Relaxed surfaces of MnBO3 (C2/c)

Miller indices refer to the conventional cell with roughly a = 7.9 Å, b = 4.7 Å, c = 5.4 Å, beta = 116.4°. A slab's termination, or an adsorbate's site, needn't be the most stable one. Unless it was free, the lattice is the bulk crystal's, which may come from another functional.

A (111) slab (16 B, 16 Mn and 48 O atoms), relaxed in r2SCAN:
80
Lattice="7.292 0 0 0.4379 9.1097 0 0 0 24.1449" pbc="T T F"
O 4.097 0.533 7.256
O 0.46 3.509 7.26
O 4.316 5.088 7.256
O 0.679 8.064 7.26
O 3.236 3.003 7.811
O 3.455 7.558 7.811
O 6.688 1.074 7.924
B 3.316 4.4 7.872
O 6.907 5.629 7.924
B 3.535 8.955 7.872
Mn 4.921 1.997 8.046
Mn 1.29 2.072 8.019
B 6.861 4.239 7.974
Mn 1.509 6.627 8.019
Mn 5.14 6.552 8.046
B 7.079 8.794 7.974
O 2.126 0.497 8.614
O 2.345 5.052 8.614
O 5.915 3.581 8.787
O 6.134 8.136 8.787
O 1.089 2.739 9.941
O 1.308 7.294 9.941
O 4.571 1.234 10.02
O 4.79 5.788 10.02
O 0.145 0.675 10.689
B 0.151 2.046 10.68
O 3.654 3.287 10.704
Mn 5.66 4.241 10.684
Mn 2.013 4.27 10.71
O 0.364 5.23 10.689
B 0.37 6.601 10.68
O 3.872 7.841 10.704
Mn 2.232 8.825 10.71
Mn 5.879 8.796 10.684
B 3.649 1.92 10.775
B 3.868 6.474 10.775
O 6.485 2.711 11.397
O 6.704 7.266 11.397
O 2.741 1.231 11.565
O 2.96 5.786 11.565
O 5.173 0.337 12.58
O 5.392 4.892 12.58
O 1.647 3.413 12.748
O 1.866 7.968 12.748
Mn 6.12 1.853 13.435
O 4.479 2.837 13.441
B 4.484 4.204 13.37
Mn 6.339 6.408 13.435
O 4.698 7.392 13.441
B 4.703 8.759 13.37
O 0.477 0.894 13.456
Mn 2.473 1.882 13.461
B 0.69 4.078 13.465
O 0.696 5.449 13.456
Mn 2.692 6.437 13.461
B 0.909 8.632 13.465
O 3.342 0.335 14.124
O 3.561 4.89 14.124
O 7.043 3.385 14.204
O 7.262 7.94 14.204
O 2.218 2.543 15.358
O 2.437 7.098 15.358
O 5.788 1.072 15.531
O 6.007 5.627 15.531
Mn 3.211 4.126 16.099
Mn 6.842 4.052 16.126
Mn 7.061 8.607 16.126
Mn 3.43 8.681 16.099
O 1.225 0.494 16.221
B 1.272 1.884 16.171
O 1.444 5.049 16.221
B 1.491 6.439 16.171
B 4.817 1.723 16.273
O 4.896 3.121 16.334
B 5.036 6.278 16.273
O 5.115 7.675 16.334
O 3.816 1.035 16.889
O 0.381 2.615 16.885
O 4.035 5.59 16.889
O 0.6 7.17 16.885

A (11-1) slab (12 B, 12 Mn and 36 O atoms), relaxed in r2SCAN:
60
Lattice="7.108 0 0 -1.4434 7.1477 0 0 0 26.9698" pbc="T T F"
O 3.563 3.571 8.449
O -0.707 7.141 8.447
B 1.613 0.967 8.788
B 4.441 4.543 8.788
O 3.008 0.796 8.903
O 5.836 4.369 8.902
O 1.148 2.228 9.209
O 3.979 5.805 9.209
Mn 2.942 2.736 9.944
Mn 6.419 2.79 9.903
Mn 5.775 6.31 9.943
Mn 2.144 6.363 9.903
O 6.165 1.025 10.629
O 1.889 4.598 10.629
O 4.693 3.212 10.763
O 0.418 6.786 10.762
O 2.625 1.765 11.608
O 5.457 5.339 11.607
B 1.845 0.657 11.712
B 4.677 4.231 11.712
B 5.395 0.83 11.757
O 0.3 3.305 11.811
B 1.119 4.404 11.757
O 3.133 6.879 11.811
O 0.989 0.505 12.766
O 5.415 1.727 12.821
O 3.821 4.079 12.767
O 1.139 5.301 12.82
Mn 0.027 2.354 13.485
Mn 3.581 2.354 13.485
Mn -0.694 5.928 13.485
Mn 2.86 5.928 13.485
O 1.748 2.98 14.149
O 4.58 6.554 14.149
O 3.341 0.629 14.203
O 6.174 4.203 14.203
B 6.043 0.303 15.212
O -0.246 1.403 15.159
B 1.767 3.877 15.213
O 2.586 4.976 15.159
B 2.485 0.477 15.258
B 5.317 4.051 15.258
O 4.537 2.943 15.362
O 0.262 6.516 15.363
O 2.469 1.495 16.207
O 5.301 5.069 16.207
O 5.273 0.11 16.341
O 0.997 3.683 16.341
Mn 4.22 1.971 17.026
Mn -0.056 5.545 17.027
Mn 0.743 1.917 17.067
Mn 3.575 5.492 17.067
O 6.014 2.48 17.761
O 1.74 6.051 17.76
O 1.326 0.338 18.068
O 4.155 3.911 18.067
B 2.721 0.165 18.182
B 5.55 3.741 18.182
O 3.6 1.136 18.521
O -0.682 4.714 18.522
